Relaxed surfaces of TaNb3B4Be4 (P42cm)

Miller indices refer to the conventional cell with roughly a = 4.6 Å, c = 11.3 Å. A slab's termination, or an adsorbate's site, needn't be the most stable one. Unless it was free, the lattice is the bulk crystal's, which may come from another functional.

A (101) slab (24 B, 24 Be, 18 Nb and 6 Ta atoms), relaxed in r2SCAN with the first 24 atoms held:
72
Lattice="4.6139 0 0 0 12.1886 0 0 0 26.2921" pbc="T T F"
Be 0 1.732 11.721
Be 1.154 4.779 11.721
Be 2.307 7.827 11.721
Be 1.154 10.874 11.721
Nb 2.307 2.599 12.075
Nb 3.462 5.652 12.077
Ta 0 8.695 12.076
Nb 3.462 11.746 12.079
B 1.149 0.423 12.436
B 0 3.466 12.43
B 1.149 6.52 12.428
B 2.307 9.561 12.43
Be 2.307 0.859 13.856
Be 3.46 3.906 13.856
Be 0 6.953 13.856
Be 3.46 10 13.856
Ta 0 1.728 14.212
Nb 1.152 4.778 14.214
Nb 2.307 7.82 14.211
Nb 1.152 10.873 14.212
B 2.307 2.593 14.565
B 3.465 5.644 14.572
B 0 8.687 14.565
B 3.465 11.741 14.564
Be 1.097 0.393 7.37
Be 4.576 3.453 7.374
Be 1.206 6.498 7.381
Be 2.344 9.557 7.353
Nb 3.484 1.303 7.946
Nb 2.311 4.351 7.934
Nb 3.44 7.417 7.947
Ta 4.608 10.448 7.959
B 1.165 2.17 8.087
B 4.586 5.219 8.071
B 1.129 8.284 8.07
B 2.337 11.311 8.062
Be 2.295 2.598 9.581
Be 3.486 5.653 9.584
Be 0.015 8.691 9.593
Be 3.427 11.748 9.595
Nb 1.133 0.429 9.93
Ta 0.002 3.469 9.928
Nb 1.17 6.524 9.93
Nb 2.305 9.561 9.931
B 3.462 1.305 10.289
B 2.311 4.344 10.281
B 3.466 7.395 10.294
B 4.606 10.438 10.288
Be 1.151 3.028 15.999
Be 2.295 6.08 15.994
Be 1.157 9.123 15.999
Be 0.014 12.176 15.982
Nb 2.32 0.855 16.346
Nb 3.455 3.9 16.345
Nb 3.468 9.997 16.344
Ta 4.6 6.953 16.352
B 4.605 1.719 16.748
B 1.14 4.772 16.748
B 2.316 7.817 16.748
B 1.159 10.866 16.751
Be 3.461 2.154 18.324
Be 4.596 5.199 18.287
Be 3.456 8.26 18.306
Be 2.321 11.29 18.299
Nb 1.21 2.999 18.416
Nb 2.279 6.059 18.407
Nb 1.09 9.099 18.418
Ta 0.03 12.153 18.382
B 2.144 0.897 18.741
B 3.248 3.974 18.712
B 0.166 7.004 18.727
B 3.676 10.08 18.716

A (100) slab (24 B, 24 Be, 18 Nb and 6 Ta atoms), relaxed in r2SCAN with the first 24 atoms held:
72
Lattice="4.6139 0 0 0 11.2816 0 0 0 27.5885" pbc="T T F"
Be 1.154 1.881 12.064
Nb 3.462 2.824 12.065
B 1.149 3.761 12.069
Be 3.46 7.522 12.064
Nb 1.152 8.465 12.065
B 3.465 9.402 12.069
Ta 0 0 13.218
B 2.307 0.935 13.218
Be 2.307 4.702 13.218
Ta 0 5.641 13.218
B 2.307 6.576 13.218
Be 2.307 10.343 13.218
Be 3.46 1.881 14.371
Nb 1.152 2.824 14.37
B 3.465 3.761 14.367
Be 1.154 7.522 14.371
Nb 3.462 8.465 14.37
B 1.149 9.402 14.367
B 0 0.935 15.525
Be 0 4.702 15.525
Nb 2.307 5.638 15.525
B 0 6.576 15.525
Be 0 10.343 15.525
Nb 2.307 11.279 15.525
Be 1.12 1.874 7.432
Be 3.493 7.515 7.432
Nb 3.52 2.843 7.555
B 0.969 3.734 7.557
Nb 1.094 8.484 7.555
B 3.644 9.375 7.557
Be 2.294 4.733 8.437
Be 2.32 10.374 8.437
B 2.307 0.98 8.584
Ta 0.005 5.638 8.641
B 2.307 6.621 8.584
Ta 4.609 11.278 8.641
B 3.442 3.785 9.718
B 1.172 9.426 9.718
Be 3.465 1.893 9.76
Nb 1.16 2.824 9.79
Be 1.148 7.534 9.76
Nb 3.454 8.465 9.79
Nb 2.307 0.002 10.872
B 0.002 0.937 10.905
Be 4.608 4.7 10.905
Nb 2.307 5.643 10.872
B 4.612 6.578 10.905
Be 0.006 10.341 10.905
Be 1.166 1.877 16.687
Nb 3.478 2.818 16.707
B 1.147 3.755 16.69
Be 3.448 7.517 16.687
Nb 1.136 8.459 16.707
B 3.467 9.395 16.69
Be 2.308 4.708 17.812
Ta 0.002 5.634 17.809
Be 2.306 10.348 17.812
Ta 4.612 11.275 17.809
B 2.34 0.948 17.858
B 2.274 6.589 17.858
Nb 1.163 2.803 18.953
B 3.439 3.811 19.006
Nb 3.451 8.444 18.953
B 1.175 9.452 19.006
Be 3.483 1.926 19.147
Be 1.131 7.566 19.147
Nb 2.248 0.041 20.005
Nb 2.366 5.682 20.005
B 0.127 0.884 20.053
B 4.487 6.525 20.053
Be 0.042 4.688 20.174
Be 4.572 10.329 20.174

A (201) slab (40 B, 40 Be, 30 Nb and 10 Ta atoms), relaxed in r2SCAN with the first 46 atoms held:
120
Lattice="4.6139 0 0 0 23.03 0 0 0 26.5735" pbc="T T F"
B 1.149 8.056 11.213
B 3.465 19.57 11.221
Be 0 3.22 11.406
Be 2.307 14.735 11.406
Nb 2.307 4.137 11.593
Ta 0 15.655 11.594
B 0 5.056 11.781
B 2.307 16.571 11.781
Be 1.154 0.226 11.97
Be 3.46 11.74 11.971
Nb 3.462 1.149 12.161
Nb 1.152 12.665 12.158
B 3.465 13.583 12.343
B 1.149 2.066 12.351
Be 0 8.747 12.536
Be 2.307 20.262 12.536
Nb 2.307 9.664 12.723
Ta 0 21.181 12.724
B 0 10.582 12.911
B 2.307 22.097 12.911
Be 3.46 5.752 13.1
Be 1.154 17.267 13.101
Nb 1.152 6.676 13.291
Nb 3.462 18.191 13.288
B 3.465 7.593 13.482
B 1.149 19.109 13.473
Be 2.307 2.758 13.666
Be 0 14.273 13.666
Ta 0 3.678 13.854
Nb 2.307 15.19 13.853
B 2.307 4.594 14.041
B 0 16.109 14.041
Be 1.154 11.278 14.231
Be 3.46 22.793 14.231
Nb 1.152 0.687 14.419
Nb 3.462 12.202 14.421
B 3.465 1.606 14.603
B 1.149 13.119 14.612
Be 2.307 8.284 14.796
Be 0 19.799 14.796
Ta 0 9.204 14.984
Nb 2.307 20.717 14.983
B 2.307 10.12 15.171
B 0 21.635 15.171
Be 1.154 5.29 15.361
Be 3.46 16.805 15.361
Be 1.133 1.12 7.429
Nb 3.541 2.06 7.755
B 0.977 2.922 7.93
Be 2.349 21.16 7.927
Be 0.058 9.656 7.987
Nb 2.364 10.596 8.336
B 2.342 23.009 8.337
Ta 4.61 22.149 8.368
Be 3.502 6.639 8.526
B 4.492 11.43 8.483
Be 1.201 18.161 8.522
Nb 1.126 7.625 8.92
B 3.441 8.512 8.906
Nb 3.441 19.169 8.905
B 1.133 20.04 8.866
Be 2.303 3.743 8.983
Be 4.592 15.176 9.079
Ta 0.01 4.586 9.374
B 4.585 17.034 9.431
B 2.305 5.554 9.489
Nb 2.307 16.154 9.472
Be 1.136 12.274 9.566
Be 3.441 0.706 9.736
Nb 1.148 1.597 9.925
Nb 3.46 13.098 9.93
B 3.445 2.558 10.058
B 1.168 14.101 10.053
Be 2.32 9.204 10.295
Be 0.018 20.715 10.292
Ta 0.011 10.117 10.488
Nb 2.308 21.64 10.455
B 2.281 11.06 10.628
B 4.608 22.561 10.654
Be 1.159 6.206 10.848
Be 3.482 17.731 10.845
Nb 3.466 7.131 11.037
Nb 1.168 18.648 11.024
Nb 1.158 17.722 15.541
Nb 3.456 6.205 15.551
B 1.141 7.144 15.777
B 3.45 18.657 15.788
Be 0.014 2.303 15.916
Be 2.312 13.825 15.908
Nb 2.317 3.221 16.115
Ta 0.009 14.749 16.093
B 2.299 15.666 16.335
B 4.607 4.144 16.356
Be 1.158 22.351 16.47
Nb 3.463 0.236 16.642
Be 3.463 10.824 16.647
Nb 1.144 11.748 16.626
B 1.164 1.153 16.895
B 3.445 12.706 16.899
Be 4.59 7.846 17.209
Nb 2.27 8.734 17.165
Be 2.315 19.352 17.248
Ta 0.028 20.271 17.191
B 0.169 9.7 17.309
B 2.297 21.223 17.446
Nb 3.531 17.229 17.742
Be 3.459 4.85 17.813
Nb 1.216 5.719 17.754
Be 1.161 16.378 17.779
B 3.246 6.722 17.86
B 0.965 18.244 17.859
Be 0.046 13.339 18.211
Be 2.331 1.843 18.341
Ta 0.04 2.701 18.287
Nb 2.372 14.318 18.257
B 2.115 3.696 18.456
B 4.493 15.168 18.452
Be 3.496 21.849 18.76
Nb 1.099 22.83 18.817
B 3.642 0.665 19.015

A (110) slab (32 B, 32 Be, 24 Nb and 8 Ta atoms), relaxed in r2SCAN with the first 48 atoms held:
96
Lattice="6.525 0 0 0 11.2816 0 0 0 26.3249" pbc="T T F"
Ta 0 0 10.713
Be 1.632 1.881 10.713
Be 4.893 1.881 10.713
B 1.625 3.761 10.713
B 4.9 3.761 10.713
Ta 0 5.641 10.713
Nb 3.263 5.638 10.713
Nb 1.63 8.465 10.713
Nb 4.896 8.465 10.713
Nb 3.263 11.279 10.713
B 1.631 0.935 12.344
B 4.894 0.935 12.344
Nb 0 2.824 12.342
Nb 3.263 2.824 12.346
Be 1.631 4.702 12.344
Be 4.894 4.702 12.344
B 1.631 6.576 12.344
B 4.894 6.576 12.344
Be 0 7.522 12.344
Be 3.263 7.522 12.343
B 0 9.402 12.338
B 3.263 9.402 12.35
Be 1.631 10.343 12.344
Be 4.894 10.343 12.344
Ta 3.263 0 13.975
Be 1.631 1.881 13.975
Be 4.894 1.881 13.975
B 1.637 3.761 13.975
B 4.888 3.761 13.975
Nb 0 5.638 13.975
Ta 3.263 5.641 13.975
Nb 1.633 8.465 13.975
Nb 4.892 8.465 13.975
Nb 0 11.279 13.975
B 1.631 0.935 15.606
B 4.894 0.935 15.606
Nb 0 2.824 15.608
Nb 3.263 2.824 15.605
Be 1.631 4.702 15.606
Be 4.894 4.702 15.606
B 1.631 6.576 15.606
B 4.894 6.576 15.606
Be 0 7.522 15.606
Be 3.263 7.522 15.607
B 0 9.402 15.612
B 3.263 9.402 15.6
Be 1.631 10.343 15.606
Be 4.894 10.343 15.606
Be 1.652 1.914 7.252
Be 4.873 1.914 7.252
B 1.645 3.897 7.535
B 4.88 3.897 7.535
Nb 0 5.533 7.517
Nb 1.663 8.45 7.549
Nb 4.862 8.45 7.549
Ta 3.263 5.553 7.551
Nb 0 11.267 7.555
Ta 3.263 11.258 7.583
B 1.633 0.941 9.026
B 4.892 0.941 9.026
Nb 0 2.833 9.004
Nb 3.263 2.842 9.018
B 1.632 6.592 9.038
B 4.893 6.592 9.038
B 0 9.389 9.035
B 3.263 9.39 9.049
Be 1.626 4.729 9.146
Be 4.899 4.729 9.146
Be 0 7.517 9.054
Be 3.263 7.517 9.087
Be 1.626 10.338 9.081
Be 4.899 10.338 9.081
Be 1.634 1.912 17.171
Be 4.891 1.912 17.171
Ta 0 0.03 17.32
Nb 3.263 0.026 17.329
B 1.626 3.755 17.285
B 4.899 3.755 17.285
Ta 0 5.61 17.28
Nb 3.263 5.607 17.292
Nb 1.632 8.463 17.316
Nb 4.893 8.463 17.316
B 1.629 6.567 18.541
B 4.896 6.567 18.541
B 0 9.411 18.562
B 3.263 9.406 18.567
B 1.628 1.015 18.729
B 4.897 1.015 18.729
Nb 0 2.718 18.761
Nb 3.263 2.724 18.767
Be 0 7.491 18.936
Be 3.263 7.48 18.945
Be 1.607 4.7 19.031
Be 4.918 4.7 19.031
Be 1.629 10.363 18.99
Be 4.896 10.363 18.99

A (113) slab (40 B, 40 Be, 30 Nb and 10 Ta atoms), relaxed in r2SCAN with the first 40 atoms held:
120
Lattice="6.525 0 0 3.2625 14.9355 0 0 0 27.2261" pbc="T T F"
Ta 3.263 2.123 11.766
Nb 6.525 2.121 11.764
Be 3.263 4.613 11.766
Be 6.525 4.613 11.767
Be 4.894 12.081 11.767
Be 8.156 12.081 11.767
Be 1.631 0.345 12.383
Be 4.894 0.345 12.383
B 4.894 10.297 12.379
B 8.156 10.297 12.379
B 3.263 6.029 13.003
B 6.525 6.037 12.994
Nb 3.263 8.52 12.997
Ta 6.525 8.522 12.998
B 4.888 13.5 12.999
B 8.162 13.5 12.999
B 1.631 1.76 13.611
B 4.894 1.76 13.611
Nb 1.633 4.256 13.617
Nb 4.892 4.256 13.617
Be 1.631 6.743 13.615
Be 4.894 6.743 13.615
Nb 3.263 11.725 13.616
Nb 6.525 11.723 13.618
Be 3.263 2.475 14.231
Be 6.525 2.475 14.231
Be 4.893 9.943 14.231
Be 8.157 9.943 14.231
Ta 3.263 14.92 14.23
Nb 6.525 14.918 14.229
B 4.894 8.159 14.843
B 8.156 8.159 14.843
Be 4.894 13.142 14.847
Be 8.156 13.142 14.847
B 3.263 3.899 15.458
B 6.525 3.891 15.467
Ta 3.263 6.384 15.463
Nb 6.525 6.382 15.461
B 4.9 11.362 15.463
B 8.15 11.362 15.463
B 4.902 14.481 7.594
B 8.148 14.481 7.594
Ta 6.525 12.946 8.143
Nb 3.263 12.953 8.096
B 1.62 2.812 8.223
B 4.905 2.812 8.223
B 3.263 10.139 8.232
B 6.525 10.168 8.21
Be 4.89 11.047 8.502
Be 8.16 11.047 8.502
Nb 3.263 1.099 8.647
Nb 6.525 1.106 8.637
Nb 4.896 8.613 8.743
Nb 8.155 8.613 8.743
B 1.625 5.923 8.781
B 4.9 5.923 8.781
Be 3.263 6.724 9.079
Be 6.525 6.726 9.101
Nb 3.263 4.237 9.236
Ta 6.525 4.24 9.253
Be 4.887 14.257 9.385
Be 8.163 14.257 9.385
B 4.893 12.432 9.89
B 8.157 12.432 9.89
Be 1.631 2.477 9.978
Be 4.894 2.477 9.978
B 6.525 8.149 10.49
B 3.263 8.152 10.477
Ta 3.263 10.67 10.526
Nb 6.525 10.664 10.529
B 1.638 0.723 10.556
B 4.887 0.723 10.556
Nb 1.629 6.385 11.143
Nb 4.896 6.385 11.143
Be 4.893 8.874 11.141
Be 8.157 8.874 11.141
B 1.632 3.909 11.16
B 4.893 3.909 11.16
Nb 3.263 13.866 11.174
Nb 6.525 13.868 11.172
Nb 1.63 2.131 16.096
Nb 4.896 2.131 16.096
Be 1.633 4.613 16.056
Be 4.892 4.613 16.056
Nb 3.263 9.565 16.072
Nb 6.525 9.563 16.069
B 4.893 14.56 16.094
B 8.157 14.56 16.094
Be 3.263 0.359 16.711
Be 6.525 0.357 16.713
Be 4.895 7.786 16.685
Be 8.156 7.786 16.685
Nb 3.263 12.767 16.72
Ta 6.525 12.775 16.727
B 1.631 6.006 17.325
B 4.894 6.006 17.325
Be 4.902 10.976 17.328
Be 8.148 10.976 17.328
Nb 3.263 4.276 17.828
Ta 6.525 4.278 17.817
B 3.263 1.775 18.034
B 6.525 1.787 18.018
B 4.892 9.182 17.953
B 8.158 9.182 17.953
Nb 3.263 7.42 18.448
Nb 4.896 14.858 18.425
Nb 8.154 14.858 18.425
Nb 6.525 7.421 18.45
B 4.89 12.366 18.645
B 8.16 12.366 18.645
Be 1.628 2.576 18.659
Be 4.897 2.576 18.659
Ta 3.263 10.528 19.04
Nb 6.525 10.531 19.075
Be 3.263 13.16 19.243
Be 6.525 13.162 19.237
Be 1.618 5.592 19.263
Be 4.907 5.592 19.263
Be 4.884 8.75 19.874
Be 8.166 8.75 19.874
